Relaxed structures from a DFT study of interstitial C at the metastable form of the coincidence interface of Al-terminated θ-CuAl2(001) with N-terminated WC-type TaN(0001)

They can include metastable forms and reference structures, such as a clean host or a free molecule. Learned potentials proposed many of the starting structures, and made any amorphous part.

A periodic cell (Al70CCu35N60Ta45), relaxed in r2SCAN with the first 48 atoms held:
211
Lattice="6.0007 6.0007 0 -12.0015 6.0007 0 1.5466 -1.2578 23.6513" pbc="T T T"
Al -7.892 7.924 0.047
Al -6.105 5.568 0.12
Cu -2.652 1.959 0.206
Cu -4.352 3.866 0.343
Cu -5.018 10.538 0.312
Cu 1.978 3.51 0.372
Ta -8.828 6.54 19.531
Ta 0.406 1.334 19.592
Ta -2.414 2.139 19.618
Ta -5.202 2.934 19.637
Ta 2.379 3.336 19.554
Ta -8.042 3.743 19.617
Ta -0.398 4.147 19.63
Ta 4.409 5.306 19.619
Ta -6.038 5.78 19.596
Ta 1.585 6.112 19.632
Ta -4.007 7.711 19.58
Ta -6.847 8.548 19.637
Ta -4.772 10.523 19.595
Ta -3.206 4.921 19.688
Ta -1.187 6.921 19.667
N 3.502 2.132 20.94
N -4.922 4.561 20.943
N -5.625 7.399 20.919
N 1.612 0.13 20.959
N -1.195 0.928 21.035
N -3.982 1.686 20.997
N 0.813 2.938 20.982
N -1.954 3.702 20.976
N 5.672 4.163 21.024
N 2.797 4.888 21.023
N -7.68 5.395 20.961
N 0.007 5.747 20.972
N -2.795 6.582 20.977
N -3.623 9.255 21.001
N -0.79 8.56 21.191
Al 0.096 -0.261 22.008
Al -0.747 2.615 22.022
Al -6.528 4.344 21.976
Al 3.145 6.457 22.017
Al -2.45 8.074 22.05
Al -5.279 8.895 21.996
Al 3.174 0.556 22.096
Al 2.391 3.307 22.133
Cu -4.434 6.116 22.146
Al 0.831 8.003 22.429
Cu -2.296 4.646 22.769
Al 0.194 5.395 22.819
Cu -0.265 2.629 0.264
Cu 4.322 4.384 0.645
Cu 0.557 7.714 0.603
Cu -1.998 4.715 0.658
Cu -8.511 5.16 0.695
Cu -5.391 7.987 0.728
Al -10.326 6.824 0.984
Al 2.292 5.959 1.325
Al -1.031 0.667 1.638
Al -3.931 6.067 1.715
Al -3.295 8.961 1.655
Al 0.118 4.396 2.071
Al -1.324 7.004 2.063
Al -3.094 2.772 2.32
Al -5.943 3.857 2.261
Al -7.154 6.74 2.298
Al -8.858 8.751 2.387
Al -6.014 9.877 2.386
Cu 0.786 2.032 2.881
Cu -8.125 4.636 3.118
Cu -2.155 4.897 3.127
Cu 3.867 4.921 3.08
Cu 0.832 7.658 3.146
Cu -5.088 7.74 3.189
Al 5.887 5.88 4.223
Al -9.278 6.724 4.159
Al -1.192 2.813 4.319
Al 1.731 3.973 4.406
Al 2.886 6.831 4.378
Al -3.106 6.853 4.419
Al -4.202 9.884 4.362
Al -4.239 3.829 4.491
Al -6.086 5.7 4.502
Al -0.153 5.795 4.524
Al -7.238 8.662 4.508
Al -1.185 8.722 4.493
Cu 0.828 1.846 5.387
Cu -2.165 4.806 5.547
Cu 3.841 4.786 5.487
Cu -8.238 4.86 5.521
Cu -5.143 7.865 5.574
Cu 0.864 7.759 5.689
Al -1.124 0.791 6.609
Al 2.842 2.688 6.608
Al -3.016 2.769 6.677
Al -4.226 5.766 6.701
Al -10.213 6.027 6.738
Al -3.137 8.829 6.716
Al -0.121 3.656 6.809
Al -6.219 3.863 6.775
Al -1.235 6.825 6.832
Al -7.179 6.875 6.78
Al 2.006 5.652 6.851
Al -6.428 9.811 6.896
C 6.063 5.671 7.864
Cu -2.092 4.747 7.994
Cu -8.3 4.843 7.958
Cu -5.099 7.931 8.008
Al 1.002 7.795 8.228
Cu -4.33 4.072 8.665
Cu -2.286 2.003 8.943
Al 0.32 1.421 9.023
Al 4.34 5.369 9.045
Al -4.876 10.487 9.047
Al 2.276 3.473 9.066
Al -6.147 5.804 9.087
Al -3.364 6.486 9.112
Al -8.849 6.901 9.052
Cu -6.7 3.263 9.199
Cu -7.047 8.707 9.233
Cu -3.119 8.91 9.235
Cu -0.243 3.938 9.316
Cu 1.855 5.906 9.342
Cu -0.883 6.601 9.32
Al -9.22 4.917 11.2
Al -7.219 6.96 11.248
Al 0.489 7.296 11.247
Al -2.26 8.012 11.232
Al -5.207 8.948 11.212
Al 1.964 1.724 11.275
Al -0.887 2.582 11.263
Al 4.006 3.73 11.265
Al -6.342 4.144 11.347
Al 1.188 4.531 11.302
Al -1.562 5.241 11.254
Al 5.973 5.757 11.278
Al 3.149 6.6 11.28
Al -4.423 6.059 11.372
N -1.216 0.941 12.333
N -7.632 5.321 12.313
N -5.596 7.355 12.31
N -3.602 9.324 12.339
N 0.807 2.909 12.359
N -1.945 3.747 12.401
N -4.86 4.577 12.426
N 2.821 4.906 12.359
N 0.015 5.713 12.391
N -10.406 6.125 12.356
N -2.78 6.512 12.362
N 1.98 7.668 12.401
N -8.409 8.126 12.352
N -0.777 8.506 12.357
N -6.401 10.13 12.359
Ta 0.388 1.331 13.817
Ta -2.424 2.148 13.782
Ta -5.185 2.926 13.79
Ta 2.402 3.321 13.823
Ta -8.009 3.722 13.806
Ta -0.396 4.124 13.835
Ta -3.202 4.91 13.791
Ta 4.394 5.333 13.819
Ta -6.018 5.739 13.822
Ta 1.602 6.119 13.835
Ta -8.811 6.524 13.807
Ta -1.194 6.919 13.833
Ta -3.997 7.733 13.808
Ta -6.801 8.533 13.811
Ta -4.805 10.529 13.808
N 1.589 0.128 15.241
N -1.216 0.937 15.247
N 3.596 2.13 15.242
N 5.595 4.133 15.246
N -4.809 4.533 15.246
N -7.614 5.324 15.245
N -5.604 7.338 15.247
N -3.605 9.329 15.242
N -4.009 1.734 15.251
N 0.793 2.926 15.256
N -2.012 3.733 15.252
N 2.801 4.931 15.258
N -0.009 5.735 15.275
N -2.806 6.525 15.255
N -0.802 8.532 15.253
Ta 0.388 1.328 16.7
Ta -2.409 2.132 16.712
Ta -5.206 2.931 16.719
Ta 2.394 3.331 16.698
Ta -8 3.722 16.707
Ta -0.41 4.131 16.723
Ta -3.207 4.928 16.726
Ta 4.397 5.332 16.711
Ta -6.004 5.729 16.706
Ta 1.595 6.134 16.723
Ta -8.807 6.526 16.685
Ta -1.203 6.929 16.731
Ta -4.001 7.722 16.704
Ta -6.804 8.531 16.705
Ta -4.805 10.526 16.701
N 1.58 0.133 18.111
N -1.211 0.931 18.134
N 3.589 2.139 18.108
N 0.785 2.929 18.122
N 5.594 4.133 18.138
N 2.8 4.938 18.134
N -7.614 5.331 18.121
N -5.623 7.346 18.121
N -3.605 9.329 18.126
N -4.012 1.739 18.154
N -2.017 3.736 18.16
N -4.811 4.535 18.16
N -0.01 5.739 18.158
N -2.799 6.516 18.16
N -0.806 8.537 18.157

A periodic cell (Al70CCu35N60Ta45), relaxed in r2SCAN with the first 48 atoms held:
211
Lattice="6.0007 6.0007 0 -12.0015 6.0007 0 1.5466 -1.2578 23.6513" pbc="T T T"
Al -7.892 7.924 0.047
Al -6.105 5.568 0.12
Cu -2.652 1.959 0.206
Cu -4.352 3.866 0.343
Cu -5.018 10.538 0.312
Cu 1.978 3.51 0.372
Ta -8.828 6.54 19.531
Ta 0.406 1.334 19.592
Ta -2.414 2.139 19.618
Ta -5.202 2.934 19.637
Ta 2.379 3.336 19.554
Ta -8.042 3.743 19.617
Ta -0.398 4.147 19.63
Ta 4.409 5.306 19.619
Ta -6.038 5.78 19.596
Ta 1.585 6.112 19.632
Ta -4.007 7.711 19.58
Ta -6.847 8.548 19.637
Ta -4.772 10.523 19.595
Ta -3.206 4.921 19.688
Ta -1.187 6.921 19.667
N 3.502 2.132 20.94
N -4.922 4.561 20.943
N -5.625 7.399 20.919
N 1.612 0.13 20.959
N -1.195 0.928 21.035
N -3.982 1.686 20.997
N 0.813 2.938 20.982
N -1.954 3.702 20.976
N 5.672 4.163 21.024
N 2.797 4.888 21.023
N -7.68 5.395 20.961
N 0.007 5.747 20.972
N -2.795 6.582 20.977
N -3.623 9.255 21.001
N -0.79 8.56 21.191
Al 0.096 -0.261 22.008
Al -0.747 2.615 22.022
Al -6.528 4.344 21.976
Al 3.145 6.457 22.017
Al -2.45 8.074 22.05
Al -5.279 8.895 21.996
Al 3.174 0.556 22.096
Al 2.391 3.307 22.133
Cu -4.434 6.116 22.146
Al 0.831 8.003 22.429
Cu -2.296 4.646 22.769
Al 0.194 5.395 22.819
Cu -0.265 2.591 0.236
Cu 0.566 7.714 0.602
Cu 4.319 4.406 0.686
Cu -1.975 4.683 0.666
Cu -8.534 5.182 0.693
Cu -5.412 7.99 0.737
Al -10.387 6.834 1.027
Al 2.259 5.924 1.355
Al -3.29 8.944 1.626
Al -3.924 6.062 1.7
Al -1.105 0.727 1.793
Al -1.32 6.949 2.027
Al 0.126 4.253 2.143
Al -5.961 3.825 2.238
Al -3.132 2.748 2.321
Al -7.194 6.738 2.298
Al -8.938 8.742 2.419
Al -6.004 9.897 2.411
Cu 0.763 1.916 3.066
Cu -8.134 4.615 3.099
Cu -2.167 4.861 3.123
Cu 0.798 7.624 3.144
Cu 3.861 4.874 3.163
Cu -5.115 7.721 3.186
Al -9.293 6.724 4.222
Al -1.242 2.745 4.381
Al 5.863 5.793 4.387
Al -3.139 6.831 4.402
Al 2.815 6.776 4.384
Al -4.173 9.798 4.376
Al -4.276 3.803 4.467
Al 1.672 3.843 4.55
Al -6.102 5.679 4.485
Al -0.169 5.765 4.522
Al -7.282 8.649 4.537
Al -1.219 8.685 4.47
Cu -8.206 4.791 5.492
Cu -2.229 4.806 5.526
Cu 3.781 4.726 5.597
Cu -5.176 7.816 5.573
Cu 0.698 1.761 5.721
Cu 0.805 7.757 5.678
Al -10.246 5.715 6.54
Al -1.442 0.809 6.594
Al 2.817 2.615 6.701
Al -3.162 2.863 6.695
Al -0.2 3.907 6.722
Al -4.263 5.743 6.712
Al -6.246 3.845 6.778
Al -7.22 6.819 6.768
Al -1.27 6.812 6.815
Al -3.173 8.772 6.794
Al 1.889 5.673 6.872
Al -6.314 9.837 6.855
Cu -8.341 4.832 7.943
Cu -2.181 4.778 8.006
Cu -5.197 7.844 7.998
Al 0.927 7.829 8.241
Al 0.158 1.829 8.414
Cu -4.404 4.1 8.737
Cu -2.402 1.998 8.943
Al -4.956 10.823 8.941
Al 4.223 5.423 8.957
Al -9.007 6.878 9.019
Al 2.275 3.572 9.085
Al -6.225 5.764 9.082
Al -3.379 6.6 9.1
Cu -7.067 8.841 9.196
Cu -0.855 9.218 9.211
Cu -0.263 4.083 9.301
Cu -0.909 6.594 9.327
Cu 1.755 5.954 9.366
Cu -3.378 9.072 9.358
C 1.01 0.718 9.767
Al -0.947 2.634 11.208
Al -9.167 4.863 11.239
Al -7.229 6.964 11.211
Al -2.262 8.024 11.221
Al -5.199 8.937 11.168
Al -0.011 -0.222 11.255
Al 1.965 1.714 11.284
Al 4.002 3.735 11.259
Al -6.334 4.139 11.341
Al 1.184 4.53 11.309
Al -1.573 5.276 11.276
Al 3.147 6.599 11.261
Al 0.487 7.288 11.259
Al -4.429 6.065 11.36
N -1.192 0.952 12.274
N 0.799 2.899 12.324
N -7.611 5.317 12.332
N -5.597 7.356 12.297
N -8.405 8.123 12.339
N -6.383 10.143 12.318
N -1.951 3.759 12.399
N -4.854 4.578 12.42
N 2.823 4.909 12.354
N 0.015 5.715 12.399
N -10.369 6.089 12.363
N -2.778 6.516 12.359
N 1.987 7.666 12.401
N -0.769 8.502 12.359
N -3.587 9.307 12.379
Ta 0.396 1.327 13.797
Ta -2.415 2.147 13.771
Ta -5.177 2.925 13.789
Ta 2.407 3.32 13.812
Ta -7.997 3.715 13.817
Ta -0.393 4.121 13.829
Ta -3.2 4.911 13.791
Ta 4.404 5.334 13.801
Ta -6.011 5.738 13.819
Ta 1.61 6.117 13.833
Ta -8.798 6.519 13.807
Ta -1.189 6.919 13.837
Ta -3.992 7.73 13.809
Ta -6.794 8.533 13.796
Ta -4.793 10.521 13.806
N 1.595 0.125 15.235
N -1.207 0.935 15.235
N -4.001 1.732 15.247
N 3.602 2.131 15.234
N 0.798 2.922 15.244
N -2.007 3.73 15.248
N 5.599 4.132 15.238
N -4.803 4.531 15.247
N 2.808 4.928 15.247
N -7.607 5.323 15.248
N -5.601 7.339 15.245
N -3.6 9.326 15.247
N -0.004 5.732 15.273
N -2.802 6.523 15.258
N -0.794 8.528 15.258
Ta 0.392 1.327 16.693
Ta -2.403 2.13 16.708
Ta -5.201 2.929 16.719
Ta 2.398 3.33 16.692
Ta -7.996 3.721 16.71
Ta -0.406 4.129 16.719
Ta -3.203 4.926 16.726
Ta 4.402 5.332 16.704
Ta -6.001 5.728 16.706
Ta 1.6 6.132 16.721
Ta -8.803 6.526 16.683
Ta -1.199 6.927 16.732
Ta -3.998 7.721 16.705
Ta -6.801 8.532 16.7
Ta -4.802 10.525 16.698
N 1.582 0.132 18.109
N -1.208 0.93 18.13
N 3.591 2.139 18.106
N 0.788 2.928 18.119
N 5.595 4.133 18.136
N 2.803 4.936 18.131
N -7.612 5.331 18.121
N -5.622 7.346 18.121
N -3.603 9.328 18.126
N -4.009 1.737 18.152
N -2.014 3.734 18.158
N -4.809 4.534 18.16
N -0.007 5.738 18.157
N -2.797 6.515 18.161
N -0.804 8.536 18.158

A periodic cell (Al70CCu35N60Ta45), relaxed in r2SCAN with the first 48 atoms held:
211
Lattice="6.0007 6.0007 0 -12.0015 6.0007 0 1.5466 -1.2578 23.6513" pbc="T T T"
Al -7.892 7.924 0.047
Al -6.105 5.568 0.12
Cu -2.652 1.959 0.206
Cu -4.352 3.866 0.343
Cu -5.018 10.538 0.312
Cu 1.978 3.51 0.372
Ta -8.828 6.54 19.531
Ta 0.406 1.334 19.592
Ta -2.414 2.139 19.618
Ta -5.202 2.934 19.637
Ta 2.379 3.336 19.554
Ta -8.042 3.743 19.617
Ta -0.398 4.147 19.63
Ta 4.409 5.306 19.619
Ta -6.038 5.78 19.596
Ta 1.585 6.112 19.632
Ta -4.007 7.711 19.58
Ta -6.847 8.548 19.637
Ta -4.772 10.523 19.595
Ta -3.206 4.921 19.688
Ta -1.187 6.921 19.667
N 3.502 2.132 20.94
N -4.922 4.561 20.943
N -5.625 7.399 20.919
N 1.612 0.13 20.959
N -1.195 0.928 21.035
N -3.982 1.686 20.997
N 0.813 2.938 20.982
N -1.954 3.702 20.976
N 5.672 4.163 21.024
N 2.797 4.888 21.023
N -7.68 5.395 20.961
N 0.007 5.747 20.972
N -2.795 6.582 20.977
N -3.623 9.255 21.001
N -0.79 8.56 21.191
Al 0.096 -0.261 22.008
Al -0.747 2.615 22.022
Al -6.528 4.344 21.976
Al 3.145 6.457 22.017
Al -2.45 8.074 22.05
Al -5.279 8.895 21.996
Al 3.174 0.556 22.096
Al 2.391 3.307 22.133
Cu -4.434 6.116 22.146
Al 0.831 8.003 22.429
Cu -2.296 4.646 22.769
Al 0.194 5.395 22.819
Cu -0.264 2.602 0.254
Cu 0.564 7.697 0.61
Cu 4.301 4.393 0.661
Cu -1.991 4.69 0.668
Cu -8.527 5.117 0.659
Cu -5.421 7.959 0.731
Al -10.338 6.813 0.993
Al 2.262 5.934 1.342
Al -3.3 8.886 1.592
Al -1.076 0.669 1.68
Al -3.932 6.032 1.708
Al 0.091 4.319 2.106
Al -1.334 6.926 2.056
Al -5.974 3.764 2.228
Al -3.153 2.703 2.327
Al -7.237 6.694 2.279
Al -8.923 8.727 2.388
Al -6.035 9.845 2.369
Cu 0.743 1.95 2.944
Cu -8.169 4.549 3.045
Cu -2.195 4.826 3.146
Cu 3.836 4.872 3.135
Cu 0.787 7.566 3.179
Cu -5.151 7.659 3.159
Al -9.296 6.691 4.165
Al -1.244 2.74 4.343
Al 5.832 5.797 4.28
Al -4.233 9.719 4.336
Al 1.667 3.91 4.44
Al -6.142 5.592 4.441
Al -3.173 6.766 4.419
Al 2.826 6.786 4.426
Al -4.295 3.744 4.486
Al -7.298 8.646 4.477
Al -1.248 8.617 4.476
Al -0.211 5.725 4.589
Cu -8.285 4.716 5.417
Cu 0.76 1.76 5.477
Cu -5.242 7.724 5.535
Cu -2.249 4.731 5.58
Cu 3.787 4.778 5.573
Cu 0.764 7.734 5.748
Al -10.435 5.625 6.422
Al 2.786 2.752 6.537
Al -3.083 2.659 6.601
Al -7.37 6.775 6.559
Al -1.195 0.761 6.678
Al -4.306 5.642 6.695
Al -3.247 8.584 6.743
Al -0.251 3.638 6.835
Al -6.364 3.821 6.799
Al -6.376 9.715 6.822
Al 1.848 5.665 6.891
Al -1.244 6.661 6.907
Cu -8.586 4.693 7.796
Cu -5.328 7.644 7.966
Cu -2.379 4.549 8.096
Al -9.349 7.037 8.437
Al 0.99 8.04 8.374
Cu -2.373 1.927 8.888
Al -5.071 10.782 8.886
Al 0.112 1.556 9.031
Al 2.118 3.575 9.016
Cu -4.799 4.57 9.046
Al 4.208 5.379 9
Al -6.847 5.938 9.045
Al -3.287 6.602 9.033
Cu -6.932 8.939 9.246
Cu -1.035 9.281 9.212
Cu -0.348 4.073 9.329
Cu -0.852 6.629 9.347
Cu -3.535 8.971 9.297
Cu 1.749 5.996 9.372
C -8.547 6.451 10.063
Al 2.097 1.67 11.144
Al -9.115 4.895 11.16
Al -2.282 8.061 11.203
Al -5.202 8.96 11.19
Al -0.03 -0.194 11.257
Al -0.839 2.612 11.303
Al 4.003 3.769 11.268
Al -6.316 4.118 11.347
Al 1.194 4.521 11.32
Al -1.563 5.259 11.276
Al -4.388 6.04 11.327
Al 3.151 6.6 11.286
Al 0.488 7.273 11.3
Al -7.235 7.028 11.367
N -1.21 0.955 12.33
N 5.622 4.16 12.336
N -10.393 6.135 12.312
N -2.771 6.52 12.339
N -5.569 7.347 12.275
N -3.574 9.334 12.339
N 3.6 2.173 12.391
N 0.826 2.92 12.366
N -1.936 3.753 12.412
N -4.843 4.58 12.437
N 2.824 4.92 12.367
N -7.567 5.308 12.37
N 0.021 5.714 12.408
N 1.994 7.672 12.413
N -0.76 8.501 12.355
Ta 0.407 1.339 13.801
Ta -2.412 2.153 13.789
Ta -5.17 2.929 13.799
Ta 2.411 3.329 13.824
Ta -7.989 3.726 13.813
Ta -0.387 4.131 13.846
Ta -3.192 4.916 13.793
Ta 4.409 5.345 13.819
Ta -5.996 5.739 13.828
Ta 1.613 6.123 13.846
Ta -8.797 6.532 13.799
Ta -1.187 6.925 13.834
Ta -3.984 7.739 13.797
Ta -6.785 8.552 13.813
Ta -4.785 10.541 13.789
N 1.601 0.133 15.232
N -1.203 0.943 15.247
N 3.608 2.137 15.242
N 5.609 4.142 15.241
N -7.6 5.33 15.246
N -5.592 7.346 15.246
N -3.595 9.335 15.238
N -3.999 1.738 15.259
N 0.802 2.93 15.257
N -2.004 3.737 15.259
N -4.797 4.536 15.253
N 2.811 4.936 15.261
N -0.002 5.741 15.282
N -2.799 6.531 15.255
N -0.791 8.534 15.26
Ta 0.396 1.331 16.696
Ta -2.401 2.134 16.715
Ta -5.2 2.933 16.723
Ta 2.402 3.334 16.698
Ta -7.994 3.726 16.708
Ta -0.404 4.134 16.726
Ta -3.2 4.932 16.728
Ta 4.405 5.337 16.71
Ta -5.997 5.733 16.708
Ta 1.602 6.136 16.727
Ta -8.8 6.53 16.683
Ta -1.198 6.933 16.733
Ta -3.995 7.727 16.702
Ta -6.796 8.536 16.704
Ta -4.797 10.53 16.695
N 1.584 0.134 18.11
N -1.206 0.932 18.134
N 3.594 2.141 18.108
N 0.79 2.93 18.122
N 5.598 4.135 18.137
N 2.805 4.939 18.136
N -7.611 5.334 18.121
N -5.619 7.349 18.122
N -3.602 9.331 18.125
N -4.008 1.74 18.156
N -2.013 3.738 18.162
N -4.808 4.537 18.162
N -0.007 5.741 18.16
N -2.796 6.519 18.161
N -0.803 8.539 18.159

A periodic cell (Al70CCu35N60Ta45), relaxed in r2SCAN with the first 48 atoms held:
211
Lattice="6.0007 6.0007 0 -12.0015 6.0007 0 1.5466 -1.2578 23.6513" pbc="T T T"
Al -7.892 7.924 0.047
Al -6.105 5.568 0.12
Cu -2.652 1.959 0.206
Cu -4.352 3.866 0.343
Cu -5.018 10.538 0.312
Cu 1.978 3.51 0.372
Ta -8.828 6.54 19.531
Ta 0.406 1.334 19.592
Ta -2.414 2.139 19.618
Ta -5.202 2.934 19.637
Ta 2.379 3.336 19.554
Ta -8.042 3.743 19.617
Ta -0.398 4.147 19.63
Ta 4.409 5.306 19.619
Ta -6.038 5.78 19.596
Ta 1.585 6.112 19.632
Ta -4.007 7.711 19.58
Ta -6.847 8.548 19.637
Ta -4.772 10.523 19.595
Ta -3.206 4.921 19.688
Ta -1.187 6.921 19.667
N 3.502 2.132 20.94
N -4.922 4.561 20.943
N -5.625 7.399 20.919
N 1.612 0.13 20.959
N -1.195 0.928 21.035
N -3.982 1.686 20.997
N 0.813 2.938 20.982
N -1.954 3.702 20.976
N 5.672 4.163 21.024
N 2.797 4.888 21.023
N -7.68 5.395 20.961
N 0.007 5.747 20.972
N -2.795 6.582 20.977
N -3.623 9.255 21.001
N -0.79 8.56 21.191
Al 0.096 -0.261 22.008
Al -0.747 2.615 22.022
Al -6.528 4.344 21.976
Al 3.145 6.457 22.017
Al -2.45 8.074 22.05
Al -5.279 8.895 21.996
Al 3.174 0.556 22.096
Al 2.391 3.307 22.133
Cu -4.434 6.116 22.146
Al 0.831 8.003 22.429
Cu -2.296 4.646 22.769
Al 0.194 5.395 22.819
Cu -0.278 2.643 0.243
Cu 0.577 7.709 0.61
Cu 4.341 4.415 0.673
Cu -1.996 4.726 0.673
Cu -8.527 5.188 0.697
Cu -5.404 8.009 0.736
Al -10.363 6.848 1.015
Al 2.296 5.952 1.362
Al -3.941 6.081 1.727
Al -3.296 8.97 1.654
Al -1.067 0.754 1.754
Al 0.123 4.382 2.096
Al -1.324 7.024 2.053
Al -3.086 2.802 2.321
Al -5.95 3.869 2.256
Al -7.166 6.767 2.292
Al -8.873 8.797 2.389
Al -5.966 9.961 2.412
Cu 0.805 2.033 2.993
Cu -8.134 4.659 3.108
Cu 3.898 4.95 3.144
Cu -2.141 4.934 3.15
Cu 0.823 7.685 3.162
Cu -5.104 7.767 3.212
Al -9.215 6.806 4.234
Al -1.189 2.852 4.374
Al 5.919 5.887 4.374
Al -3.13 6.893 4.443
Al 2.884 6.897 4.401
Al -4.178 9.858 4.407
Al -4.228 3.867 4.475
Al 1.768 4.012 4.476
Al -6.08 5.726 4.477
Al -7.241 8.748 4.492
Al -1.201 8.74 4.487
Al -0.139 5.824 4.576
Cu 0.827 1.898 5.528
Cu -8.22 4.849 5.501
Cu -2.182 4.873 5.562
Cu 3.856 4.912 5.588
Cu -5.171 7.864 5.641
Cu 0.83 7.832 5.707
Al 2.889 2.801 6.623
Al -7.259 6.886 6.636
Al -6.123 10.022 6.615
Al -1.229 0.988 6.656
Al -3.113 2.911 6.702
Al -4.245 5.804 6.727
Al -10.186 6.011 6.698
Al -0.154 3.781 6.842
Al -6.223 3.919 6.766
Al -1.278 6.901 6.843
Al -3.198 8.9 6.833
Al 1.913 5.768 6.853
Cu -2.149 4.832 8.033
Cu -8.26 4.978 7.956
Cu -5.275 8.08 8.138
Al 0.961 7.925 8.278
Cu -7.479 9.19 8.586
Cu -4.413 4.23 8.763
Cu -2.244 2.133 8.927
Al -4.996 10.773 8.877
Al 0.312 1.499 8.964
Al 2.119 3.589 9.049
Al 4.156 5.575 8.963
Al -6.181 5.909 9.068
Al -3.351 6.693 9.1
Al -8.751 7.061 9.06
Cu -6.832 3.335 9.188
Cu -0.316 3.998 9.35
Cu -0.894 6.653 9.342
Cu -3.276 9.158 9.336
Cu 1.676 5.981 9.366
C -6.598 7.868 9.781
Al -5.208 8.806 11.1
Al 3.959 3.733 11.173
Al -9.218 4.893 11.182
Al 5.936 5.765 11.211
Al -2.284 8.031 11.232
Al 1.951 1.719 11.255
Al -0.886 2.586 11.268
Al -6.321 4.118 11.346
Al 1.175 4.531 11.325
Al -1.552 5.241 11.268
Al 3.124 6.591 11.276
Al 0.473 7.278 11.284
Al -4.379 6.026 11.383
Al -7.216 6.927 11.37
N -6.4 10.086 12.22
N -1.219 0.931 12.316
N -7.625 5.3 12.299
N -10.416 6.099 12.305
N -8.408 8.127 12.322
N -3.6 9.295 12.342
N 0.803 2.903 12.362
N -1.943 3.739 12.417
N -4.847 4.554 12.438
N 2.812 4.9 12.355
N 0.011 5.706 12.411
N -2.765 6.494 12.367
N -5.567 7.297 12.363
N 1.98 7.661 12.411
N -0.773 8.495 12.353
Ta 0.387 1.313 13.803
Ta -2.42 2.135 13.785
Ta -5.181 2.914 13.799
Ta 2.406 3.311 13.812
Ta -0.393 4.112 13.845
Ta -3.194 4.895 13.804
Ta 4.396 5.317 13.791
Ta -6.007 5.719 13.834
Ta 1.605 6.108 13.842
Ta -8.818 6.511 13.793
Ta -1.192 6.909 13.841
Ta -3.993 7.717 13.813
Ta -6.797 8.523 13.787
Ta -2.008 9.71 13.804
Ta -4.808 10.507 13.767
N 1.588 0.112 15.221
N -1.212 0.922 15.237
N 3.6 2.12 15.227
N 0.797 2.912 15.249
N 5.598 4.12 15.223
N 2.806 4.918 15.249
N -7.616 5.315 15.241
N -5.603 7.328 15.245
N -3.606 9.322 15.234
N -4.005 1.724 15.256
N -2.008 3.721 15.259
N -4.805 4.522 15.254
N -0.006 5.726 15.281
N -2.802 6.515 15.263
N -0.801 8.524 15.257
Ta 0.39 1.319 16.693
Ta -2.405 2.123 16.713
Ta -5.205 2.924 16.723
Ta 2.397 3.323 16.693
Ta -8.001 3.717 16.706
Ta -0.406 4.123 16.725
Ta -3.204 4.921 16.731
Ta 4.4 5.324 16.701
Ta -6.005 5.723 16.709
Ta 1.598 6.126 16.725
Ta -8.807 6.519 16.678
Ta -1.202 6.923 16.735
Ta -4.001 7.717 16.705
Ta -6.803 8.525 16.697
Ta -4.806 10.518 16.688
N 1.581 0.127 18.106
N -1.209 0.924 18.13
N 3.59 2.135 18.104
N 0.788 2.923 18.119
N 5.595 4.129 18.132
N 2.804 4.933 18.131
N -7.615 5.329 18.119
N -5.624 7.344 18.12
N -3.606 9.326 18.123
N -4.011 1.734 18.155
N -2.015 3.731 18.161
N -4.811 4.532 18.161
N -0.008 5.735 18.159
N -2.799 6.513 18.162
N -0.806 8.535 18.158
